Relaxed structures from a DFT study of Pd on Si's site in SiO2 (P3221)

They can include metastable forms and reference structures, such as a clean host or a free molecule. Learned potentials proposed many of the starting structures, and made any amorphous part.

A periodic cell (O96PdSi47, net moment 2 μB), relaxed in r2SCAN:
144
Lattice="-12.2978 4.2601 0 -2.4596 -12.7802 0 7.3787 4.2601 10.8319" pbc="T T T"
Si -6.017 -10.529 0.001
Si -3.582 -6.276 0.002
Si -8.555 -6.246 0.005
Si -10.998 -2.008 0.004
Si -6.078 -2.004 0.002
Si -8.575 2.302 0.01
O -9.537 -1.75 0.64
O -12.004 2.44 0.617
O -7.101 2.556 0.62
O -4.535 -10.391 0.651
O -7.123 -6.001 0.699
O -2.154 -5.97 0.685
O -4.627 -1.768 0.665
O -12.05 -5.508 0.994
O -4.633 -6.76 1.131
O -9.652 -6.703 1.104
O -4.613 1.812 1.147
O -11.986 -2.488 1.186
O -7.082 -2.52 1.157
O -2.171 -2.509 1.179
O -9.539 1.765 1.193
O -2.117 -11.386 1.433
Si -6.078 -6.533 1.807
Si -1.149 -6.526 1.821
Si -8.534 -2.253 1.802
Si -3.635 -2.301 1.826
Si -11.016 1.984 1.808
Si -6.086 2.035 1.771
Si -3.615 -10.912 1.884
Si -11.023 -6.4 1.903
O -6.59 -7.935 2.418
O -1.704 -7.928 2.397
O -11.64 -7.815 2.37
O -4.133 -3.709 2.439
O -6.6 0.64 2.399
O 0.772 -3.656 2.471
O -9.056 -3.635 2.452
O -1.793 0.545 2.527
O 1.31 -1.132 2.947
O -3.532 -9.719 2.975
O -5.997 -5.451 3.003
O -1.068 -5.454 3.029
O -3.622 -1.224 3.034
O -8.455 -1.129 2.962
O -6.037 3.137 2.952
O -10.781 -5.471 3.198
Si -7.545 -8.509 3.588
Si -2.606 -8.544 3.585
Si -5.061 -4.3 3.629
Si -0.154 -4.275 3.642
Si -7.505 0.017 3.587
Si -10.066 4.301 3.553
Si -9.893 -4.225 3.7
Si -2.717 -0.066 3.694
O -3.532 -7.384 4.214
O -8.466 -7.333 4.202
O -5.984 -3.133 4.246
O -10.842 -3.081 4.315
O -1.118 -3.138 4.26
O -3.64 1.105 4.305
O 1.305 1.143 4.275
O -8.424 1.163 4.253
O -6.549 -0.618 4.723
O -9.074 3.685 4.667
O -1.657 -9.117 4.76
O -4.147 -4.913 4.816
O 0.788 -4.853 4.823
O -8.9 -4.791 4.841
O -4.155 3.65 4.754
O -1.783 -0.667 4.864
Si -3.6 -6.308 5.417
Si -8.49 -6.249 5.404
Si -6.06 -1.999 5.395
Si -8.533 2.338 5.356
Si -3.65 2.273 5.422
Si 1.293 2.277 5.423
Si 1.33 -6.225 5.475
Si -1.204 -2.051 5.453
O -7.014 -6.116 6.027
O -2.179 2.508 6.038
O 2.761 2.498 6.047
O -7.079 2.691 5.973
O -2.155 -6.038 6.081
O -4.611 -1.767 6.069
O 0.261 -1.777 6.063
O -9.534 -1.687 6.155
O -7.079 -2.493 6.545
O 2.765 -2.413 6.533
O -7.062 6.045 6.549
O -4.582 -6.899 6.561
O 0.311 -6.768 6.603
O -2.182 -2.604 6.618
O -4.657 1.827 6.601
O 0.29 1.816 6.601
Si -6.148 2.086 7.145
Si -6.049 -6.674 7.187
Si -1.144 -6.52 7.248
Si -3.639 -2.299 7.247
Si 1.308 -2.24 7.202
Si -1.182 2.031 7.22
Si 3.775 2 7.2
Si -8.505 -2.273 7.259
O -6.817 0.69 7.588
O -1.699 0.637 7.839
O 3.262 0.609 7.834
O -4.18 4.744 7.814
O -1.675 -7.896 7.897
O -9.051 -3.668 7.851
O -4.225 -3.656 7.895
O 0.829 -3.63 7.868
O -5.977 -5.592 8.375
O -1.044 -5.395 8.405
O -3.522 -1.174 8.399
O 1.36 -1.121 8.366
O -6.092 3.073 8.424
O 3.831 3.106 8.377
O -1.131 3.152 8.387
O 3.916 -5.474 8.48
Si -7.442 0.021 8.914
Si 2.313 -8.536 9.022
Si -5.193 -4.339 8.994
Si -0.092 -4.257 9.043
Si -2.607 0.003 9.016
Si 2.328 -0.002 9.004
Si -5.116 4.213 9.027
Si -0.178 4.278 9.044
O -6.386 -3.311 9.436
O -6.034 5.385 9.646
O 1.383 -7.387 9.666
O 3.946 -3.197 9.741
O -1.043 -3.137 9.71
O -3.534 1.146 9.666
O 1.41 1.147 9.664
O -1.102 5.446 9.673
O -6.121 -0.43 9.768
O 3.272 -0.662 10.135
O 0.888 -4.871 10.178
O -4.266 -4.842 10.229
O -1.636 -0.602 10.154
O -4.171 3.627 10.195
O 0.749 3.636 10.205
O 5.688 3.619 10.195
Pd -6.11 -2.031 10.823
Si 6.203 2.23 10.827

A periodic cell (O96PdSi47, charge -1, net moment 1 μB), relaxed in r2SCAN:
144
Lattice="-12.2978 4.2601 0 -2.4596 -12.7802 0 7.3787 4.2601 10.8319" pbc="T T T"
Si -3.601 -6.287 0.023
Si -11.038 -2.039 0.028
Si -6.073 -2.011 0.002
Si -8.534 2.252 -0.001
Si -1.245 -1.985 0.094
O -4.434 -10.38 0.301
O -11.65 -5.935 0.391
O -6.969 -6.011 0.592
O -2.14 -6 0.639
O -7.08 2.467 0.649
O -9.592 -1.757 0.683
O -4.644 -1.78 0.706
O -12.062 2.532 0.687
O -7.112 -2.522 1.126
O -9.571 1.769 1.141
O -4.566 1.895 1.141
O -9.372 -6.768 1.218
O -4.567 -6.768 1.226
O -12.034 -2.592 1.177
O -2.211 -2.473 1.296
O -1.631 -10.503 1.384
Si -10.886 -6.48 1.713
Pd -3.385 -11.179 1.808
Si -6.052 -6.56 1.808
Si -1.193 -6.558 1.829
Si -8.543 -2.245 1.808
Si -11.012 2.032 1.808
Si -6.024 2.013 1.788
Si -3.703 -2.333 1.903
O -2.388 0.42 2.233
O -11.511 -7.842 2.32
O -6.614 -7.95 2.391
O -4.211 -3.789 2.398
O -6.497 0.605 2.44
O -1.819 -7.879 2.475
O -9.018 -3.622 2.49
O 0.793 -3.608 2.475
O -10.895 -5.389 2.91
O -8.442 -1.093 2.933
O 1.378 -1.069 2.929
O -6.068 -5.491 3.024
O -1.057 -5.416 2.967
O -6.033 3.113 2.977
O -3.793 -1.399 3.225
O -3.553 -9.871 3.315
Si -9.957 4.345 3.522
Si -7.513 -8.546 3.593
Si -9.98 -4.267 3.615
Si -5.111 -4.341 3.626
Si -0.144 -4.264 3.617
Si -2.885 -0.106 3.643
Si -7.474 0.019 3.589
Si -2.642 -8.609 3.673
O -8.39 1.19 4.214
O 1.412 1.199 4.213
O -8.416 -7.385 4.258
O -6.023 -3.168 4.255
O -10.922 -3.126 4.253
O -1.098 -3.139 4.259
O -3.592 -7.467 4.354
O -3.749 0.999 4.443
O -1.726 -0.62 4.68
O -4.106 3.607 4.737
O -8.998 3.71 4.657
O -1.546 -9.045 4.813
O -9.075 -4.907 4.791
O -4.172 -4.938 4.796
O 0.804 -4.88 4.773
O -6.61 -0.654 4.772
Si -8.508 2.34 5.345
Si -8.514 -6.28 5.427
Si 1.307 -6.269 5.418
Si -6.091 -2.04 5.411
Si -1.19 -1.971 5.372
Si 1.344 2.301 5.396
Si -3.647 -6.313 5.466
Si -3.645 2.242 5.46
O 0.267 -1.699 6.016
O -7.071 2.631 6.016
O -7.07 -6.007 6.092
O -2.183 -6.026 6.081
O -9.537 -1.781 6.073
O -4.652 -1.772 6.081
O -2.173 2.456 6.074
O 2.81 2.459 6.053
O -2.176 -2.483 6.549
O 2.746 -2.408 6.481
O 0.322 1.782 6.543
O 0.294 -6.767 6.569
O -7.094 -2.56 6.569
O -7.041 5.972 6.593
O -4.636 -6.755 6.675
O -4.632 1.911 6.697
Si -1.156 -6.519 7.224
Si -8.536 -2.287 7.241
Si -3.62 -2.251 7.224
Si 1.29 -2.221 7.153
Si -1.132 1.988 7.207
Si 3.792 1.951 7.224
Si -6.135 2.105 7.224
Si -6.102 -6.488 7.295
O 0.788 -3.623 7.773
O -6.718 0.706 7.751
O -1.667 -7.899 7.879
O 3.214 -7.909 7.906
O -4.141 -3.617 7.899
O -1.616 0.603 7.879
O 3.266 0.563 7.855
O -4.208 4.938 7.967
O -1.07 -5.384 8.367
O 3.878 -5.411 8.374
O -6.042 -5.341 8.432
O -3.519 -1.119 8.367
O 1.357 -1.141 8.356
O -1.069 3.108 8.375
O 3.842 3.056 8.394
O -6.123 3.179 8.432
Si -0.089 -4.258 8.982
Si -7.499 0.017 8.988
Si -2.568 -0.006 9.037
Si 2.315 -0.027 9.021
Si -0.145 4.253 9.03
Si 2.253 -8.534 9.052
Si -5.078 -4.216 9.076
Si -5.153 4.277 9.103
O 1.226 -7.444 9.635
O 3.847 -3.161 9.711
O -1.017 -3.116 9.652
O -3.508 1.137 9.676
O 1.407 1.144 9.658
O -1.096 5.384 9.675
O -5.98 -3.075 9.768
O -6.094 5.387 9.791
O -6.371 -0.514 10.005
O 0.883 -4.884 10.094
O -4.113 -4.879 10.189
O 3.223 -0.665 10.19
O -1.625 -0.629 10.193
O -4.216 3.6 10.234
O 0.788 3.635 10.195
O 5.633 3.636 10.235
Si 1.397 -6.277 10.775
Si -1.065 -2.005 10.822
Si -5.845 -1.816 10.806

A periodic cell (O96PdSi47, charge +1, net moment 1 μB), relaxed in HSEsol:
144
Lattice="-12.3311 4.2716 0 -2.4662 -12.8149 0 7.3987 4.2716 10.8366" pbc="T T T"
Pd -13.593 -6.424 0.008
Si -3.62 -6.311 0.01
Si -11.043 -2.035 0.009
Si -1.176 -2.024 0.003
Si -8.583 2.28 0.023
O -4.571 -10.382 0.64
O -2.208 -6.015 0.709
O -9.605 -1.771 0.67
O -4.672 -1.768 0.686
O -12.059 2.496 0.658
O -7.133 2.544 0.657
O -7.214 -6.039 0.764
O -9.748 -6.752 1.037
O -12.178 -5.661 0.952
O -4.703 -6.762 1.104
O -7.136 -2.523 1.117
O -4.633 1.832 1.118
O -12.069 -2.517 1.15
O -2.203 -2.476 1.153
O -9.594 1.792 1.171
O -2.139 -11.176 1.521
Si -6.116 -6.532 1.829
Si -1.171 -6.54 1.823
Si -3.651 -2.272 1.821
Si -8.561 -2.247 1.797
Si -11.053 2.004 1.814
Si -6.087 2.044 1.781
Si -3.724 -10.815 1.928
Si -11.063 -6.478 1.894
O -11.674 -7.857 2.412
O -1.705 -7.933 2.432
O -6.581 0.662 2.431
O -6.579 -7.924 2.48
O -4.13 -3.665 2.464
O -9.071 -3.614 2.474
O 0.775 -3.645 2.463
O -1.779 0.634 2.54
O -8.438 -1.113 2.932
O -6.012 3.159 2.935
O -3.618 -9.631 2.99
O -5.987 -5.426 2.986
O -1.055 -5.448 2.996
O -3.593 -1.17 2.996
O 1.334 -1.13 2.952
O -10.853 -5.429 3.076
Si -7.545 -8.539 3.609
Si -2.614 -8.527 3.617
Si -5.061 -4.283 3.625
Si -0.139 -4.287 3.624
Si -7.499 0.013 3.587
Si -10.072 4.276 3.604
Si -9.94 -4.235 3.668
Si -2.692 -0.043 3.688
O -8.485 -7.389 4.228
O -3.502 -7.365 4.259
O -1.086 -3.158 4.263
O -10.889 -3.122 4.317
O -5.993 -3.139 4.254
O -8.426 1.137 4.264
O -3.61 1.099 4.337
O 1.347 1.111 4.316
O -1.684 -9.193 4.74
O -6.559 -0.633 4.725
O -9.073 3.64 4.685
O -8.986 -4.868 4.793
O -4.154 -4.902 4.805
O 0.805 -4.896 4.777
O -1.722 -0.67 4.798
O -4.172 3.629 4.769
Si -8.55 -6.289 5.403
Si -3.619 -6.278 5.436
Si -6.081 -2.011 5.394
Si -1.166 -2.043 5.418
Si -8.55 2.289 5.377
Si -3.657 2.268 5.444
Si 1.284 2.264 5.439
Si 1.308 -6.262 5.453
O 0.288 -1.783 6.043
O -7.112 2.605 6.026
O -7.096 -6.116 6.057
O -2.197 -6.012 6.128
O -4.645 -1.797 6.088
O -9.597 -1.728 6.148
O -2.2 2.517 6.068
O 2.735 2.513 6.076
O -4.637 -6.853 6.546
O -7.122 -2.488 6.526
O 2.767 -2.459 6.535
O -7.125 6.054 6.531
O 0.269 -6.769 6.568
O -2.165 -2.539 6.578
O -4.667 1.818 6.611
O 0.264 1.816 6.594
Si -6.089 -6.638 7.185
Si -8.548 -2.285 7.227
Si -3.609 -2.273 7.218
Si 1.314 -2.241 7.192
Si 3.768 2.018 7.206
Si -6.136 2.083 7.188
Si -1.19 2.051 7.233
Si -1.16 -6.515 7.252
O -6.731 0.687 7.737
O -1.681 -7.883 7.908
O -9.053 -3.667 7.864
O -4.1 -3.666 7.879
O 0.819 -3.611 7.87
O 3.266 0.638 7.852
O -1.706 0.673 7.875
O -4.166 4.836 7.87
O -5.974 -5.506 8.333
O 1.381 -1.109 8.332
O 3.92 -5.492 8.444
O -1.028 -5.396 8.402
O -3.522 -1.157 8.373
O -6.072 3.13 8.403
O 3.869 3.128 8.368
O -1.114 3.185 8.373
Si -5.055 -4.366 8.943
Si -7.504 -0.008 8.943
Si 2.341 -8.562 9.017
Si -0.083 -4.262 9.033
Si -2.608 0.001 9.02
Si 2.344 -0.011 8.998
Si -5.101 4.243 9.043
Si -0.157 4.289 9.042
O -6.177 -3.194 9.362
O 1.426 -7.419 9.678
O -1.025 -3.161 9.726
O -3.549 1.104 9.707
O 1.441 1.114 9.698
O -6.01 5.395 9.695
O -1.075 5.441 9.702
O 3.954 -3.265 9.805
O -6.224 -0.569 9.858
O 0.9 -4.898 10.144
O 3.294 -0.717 10.087
O -1.65 -0.641 10.141
O -4.233 -4.882 10.217
O -4.169 3.602 10.181
O 0.77 3.614 10.171
O 5.746 3.629 10.168
Si 1.348 -6.284 10.812
Si -1.198 -2.013 10.834
Si 1.299 2.247 10.83

A periodic cell (O96PdSi47, net moment 2 μB), relaxed in HSEsol:
144
Lattice="-12.3311 4.2716 0 -2.4662 -12.8149 0 7.3987 4.2716 10.8366" pbc="T T T"
Si -6.043 -10.577 0.001
Si -8.6 -6.276 0.003
Si -3.593 -6.317 0.001
Si -11.038 -2.027 0.002
Si -6.098 -2.026 0.001
Si -8.608 2.289 0.011
O -12.069 2.439 0.643
O -7.153 2.551 0.647
O -4.582 -10.436 0.678
O -7.199 -6.027 0.744
O -2.203 -5.979 0.729
O -9.6 -1.759 0.666
O -4.676 -1.772 0.701
O -12.162 -5.538 1.027
O -4.693 -6.768 1.085
O -9.746 -6.694 1.055
O -7.137 -2.522 1.123
O -4.659 1.819 1.118
O -12.058 -2.487 1.152
O -2.212 -2.501 1.154
O -9.598 1.771 1.17
O -2.151 -11.4 1.402
Si -6.108 -6.537 1.805
Si -1.161 -6.524 1.826
Si -3.653 -2.287 1.831
Si -8.566 -2.242 1.799
Si -11.055 2.003 1.809
Si -6.11 2.052 1.771
Si -3.63 -10.926 1.889
Si -11.082 -6.395 1.899
O -6.588 -7.928 2.447
O -1.695 -7.915 2.425
O -11.668 -7.806 2.394
O -6.605 0.674 2.429
O -4.132 -3.682 2.469
O -9.07 -3.609 2.476
O 0.784 -3.632 2.5
O -1.775 0.584 2.574
O -3.518 -9.714 2.945
O -8.453 -1.106 2.932
O 1.333 -1.11 2.92
O -6.029 3.172 2.923
O -5.985 -5.442 2.975
O -1.04 -5.446 3.013
O -3.605 -1.195 3.014
O -10.797 -5.452 3.163
Si -2.594 -8.566 3.586
Si -7.549 -8.531 3.587
Si -5.057 -4.311 3.631
Si -0.134 -4.284 3.649
Si -7.508 0.016 3.589
Si -10.076 4.31 3.553
Si -9.905 -4.232 3.698
Si -2.706 -0.061 3.706
O -8.471 -7.373 4.216
O -3.514 -7.428 4.244
O -5.981 -3.168 4.274
O -1.101 -3.171 4.289
O -10.843 -3.106 4.344
O -8.423 1.137 4.283
O -3.63 1.086 4.34
O 1.333 1.117 4.301
O -9.087 3.656 4.637
O -1.646 -9.176 4.732
O -6.56 -0.655 4.701
O -4.165 3.631 4.733
O -4.15 -4.957 4.794
O 0.807 -4.89 4.806
O -8.918 -4.834 4.814
O -1.786 -0.702 4.854
Si -8.522 -6.279 5.398
Si -3.617 -6.338 5.421
Si -6.086 -2.022 5.397
Si -8.566 2.325 5.358
Si -3.67 2.271 5.428
Si 1.291 2.268 5.421
Si 1.328 -6.252 5.48
Si -1.221 -2.076 5.461
O -7.065 -6.141 6.045
O -7.132 2.684 6.001
O -2.195 -6.059 6.112
O -4.657 -1.784 6.092
O 0.225 -1.799 6.095
O -2.216 2.518 6.061
O 2.74 2.495 6.069
O -9.593 -1.697 6.191
O -4.628 -6.91 6.539
O -7.132 -2.492 6.523
O 2.737 -2.416 6.508
O -7.111 6.07 6.519
O 0.278 -6.777 6.577
O -2.224 -2.615 6.6
O -4.698 1.849 6.586
O 0.259 1.834 6.573
Si -6.076 -6.674 7.186
Si -3.66 -2.289 7.25
Si 1.301 -2.232 7.205
Si 3.781 2.02 7.197
Si -6.174 2.105 7.154
Si -1.192 2.06 7.217
Si -1.154 -6.519 7.252
Si -8.535 -2.267 7.264
O -6.815 0.716 7.631
O -4.185 4.794 7.84
O -1.666 -7.88 7.929
O -9.063 -3.653 7.876
O -4.232 -3.622 7.939
O 0.845 -3.601 7.91
O 3.287 0.642 7.856
O -1.694 0.682 7.864
O -5.975 -5.572 8.343
O 1.383 -1.089 8.332
O -1.021 -5.381 8.382
O -3.507 -1.141 8.362
O -6.093 3.11 8.407
O 3.866 3.137 8.35
O -1.11 3.192 8.359
O 3.952 -5.476 8.467
Si -7.424 0.001 8.928
Si 2.336 -8.561 9.023
Si -5.195 -4.348 9.003
Si -2.594 0.008 9.012
Si 2.361 -0.006 9
Si -5.116 4.228 9.029
Si -0.159 4.291 9.047
Si -0.075 -4.268 9.053
O -6.38 -3.342 9.487
O 1.408 -7.433 9.691
O -6.109 -0.517 9.742
O -3.52 1.12 9.7
O 1.457 1.118 9.704
O -6.029 5.378 9.678
O -1.082 5.433 9.704
O 4.022 -3.258 9.803
O -1.025 -3.176 9.752
O 3.306 -0.721 10.084
O -1.621 -0.638 10.115
O -4.27 -4.892 10.212
O 0.9 -4.92 10.16
O -4.171 3.605 10.168
O 0.763 3.607 10.176
O 5.713 3.598 10.173
Pd -6.133 -2.054 10.832
Si 6.21 2.225 10.833

A periodic cell (O96PdSi47, charge -1, net moment 1 μB), relaxed in HSEsol:
144
Lattice="-12.3311 4.2716 0 -2.4662 -12.8149 0 7.3987 4.2716 10.8366" pbc="T T T"
Si -3.612 -6.345 0.028
Si -11.086 -2.064 0.034
Si -6.094 -2.042 0.004
Si -8.57 2.242 0.003
Si -1.262 -1.98 0.109
O -4.473 -10.559 0.219
O -11.731 -5.937 0.403
O -7.023 -6.041 0.622
O -2.175 -6.046 0.672
O -9.667 -1.766 0.724
O -4.695 -1.809 0.749
O -7.139 2.462 0.685
O -12.125 2.553 0.709
O -7.18 -2.526 1.084
O -9.639 1.797 1.119
O -4.616 1.902 1.075
O -9.44 -6.805 1.172
O -4.607 -6.8 1.205
O -12.101 -2.615 1.158
O -1.767 -10.398 1.29
O -2.24 -2.426 1.307
Si -10.933 -6.479 1.69
Pd -3.489 -11.044 1.809
Si -6.073 -6.57 1.809
Si -1.199 -6.571 1.841
Si -8.578 -2.23 1.809
Si -6.042 2.023 1.777
Si -11.06 2.069 1.809
Si -3.721 -2.315 1.928
O -11.577 -7.817 2.311
O -2.444 0.602 2.328
O -6.606 -7.954 2.413
O -4.185 -3.771 2.446
O -1.806 -7.867 2.543
O -9.021 -3.589 2.534
O 0.796 -3.57 2.499
O -6.484 0.629 2.46
O -10.885 -5.382 2.869
O -1.03 -5.402 2.933
O -8.436 -1.055 2.894
O 1.384 -1.038 2.909
O -6.009 3.131 2.945
O -6.056 -5.483 2.996
O -3.792 -1.353 3.215
O -3.417 -9.95 3.399
Si -9.986 4.374 3.509
Si -7.498 -8.588 3.59
Si -5.1 -4.36 3.634
Si -9.983 -4.287 3.614
Si -0.124 -4.273 3.615
Si -7.468 0.025 3.584
Si -2.587 -8.631 3.735
Si -2.888 -0.078 3.674
O -8.365 1.189 4.234
O 1.441 1.207 4.229
O -8.388 -7.445 4.282
O -10.933 -3.18 4.281
O -6.004 -3.2 4.279
O -1.076 -3.183 4.299
O -3.578 -7.537 4.412
O -1.705 -0.657 4.635
O -3.761 0.925 4.585
O -9.012 3.708 4.601
O 0.829 -4.935 4.73
O -6.624 -0.693 4.745
O -4.08 3.556 4.693
O -9.088 -4.974 4.762
O -4.188 -5.008 4.786
O -1.49 -9.064 4.858
Si -8.534 2.361 5.324
Si -8.534 -6.329 5.424
Si 1.299 -6.311 5.41
Si -6.117 -2.062 5.41
Si -1.203 -1.989 5.369
Si 1.353 2.294 5.413
Si -3.676 -6.36 5.489
Si -3.667 2.232 5.502
O 0.23 -1.706 6.044
O -7.125 2.694 6.022
O -2.232 -6.054 6.121
O -7.117 -6.037 6.122
O -9.6 -1.809 6.092
O -4.706 -1.783 6.114
O 2.803 2.418 6.09
O -2.209 2.457 6.126
O 2.724 -2.381 6.431
O 0.255 -6.778 6.533
O -7.152 -2.573 6.533
O -2.224 -2.473 6.518
O 0.296 1.79 6.522
O -7.075 5.958 6.561
O -4.688 -6.786 6.674
O -4.689 1.998 6.721
Si 1.292 -2.207 7.142
Si -1.167 -6.523 7.227
Si -8.57 -2.289 7.233
Si -3.643 -2.235 7.227
Si 3.817 1.931 7.227
Si -1.133 2.005 7.222
Si -6.192 2.18 7.227
Si -6.134 -6.495 7.312
O -6.785 0.788 7.734
O 0.821 -3.605 7.781
O -1.657 -7.882 7.922
O 3.233 -7.905 7.932
O -4.146 -3.583 7.936
O -1.596 0.635 7.921
O 3.309 0.562 7.893
O -4.234 4.993 8.023
O -1.042 -5.366 8.333
O 3.908 -5.402 8.328
O -3.504 -1.088 8.34
O 1.386 -1.127 8.333
O -6.038 -5.325 8.411
O -1.034 3.137 8.362
O 3.902 3.052 8.364
O -6.17 3.245 8.432
Si 2.268 -8.569 9.041
Si -0.054 -4.269 8.965
Si -7.499 0.019 8.952
Si -2.556 -0.006 9.044
Si 2.348 -0.046 9.03
Si -0.118 4.262 9.044
Si -5.076 -4.225 9.085
Si -5.178 4.298 9.13
O 1.194 -7.514 9.597
O -0.969 -3.149 9.669
O -3.488 1.118 9.709
O 1.452 1.111 9.693
O -1.075 5.357 9.724
O 3.891 -3.232 9.761
O -5.978 -3.124 9.819
O -6.321 -0.552 9.87
O -6.105 5.387 9.853
O 0.916 -4.942 10.043
O -4.105 -4.932 10.156
O -1.627 -0.673 10.176
O 3.241 -0.731 10.173
O -4.247 3.566 10.22
O 0.821 3.606 10.174
O 5.632 3.627 10.225
Si 1.368 -6.348 10.72
Si -1.073 -2.035 10.82
Si -5.888 -1.81 10.781
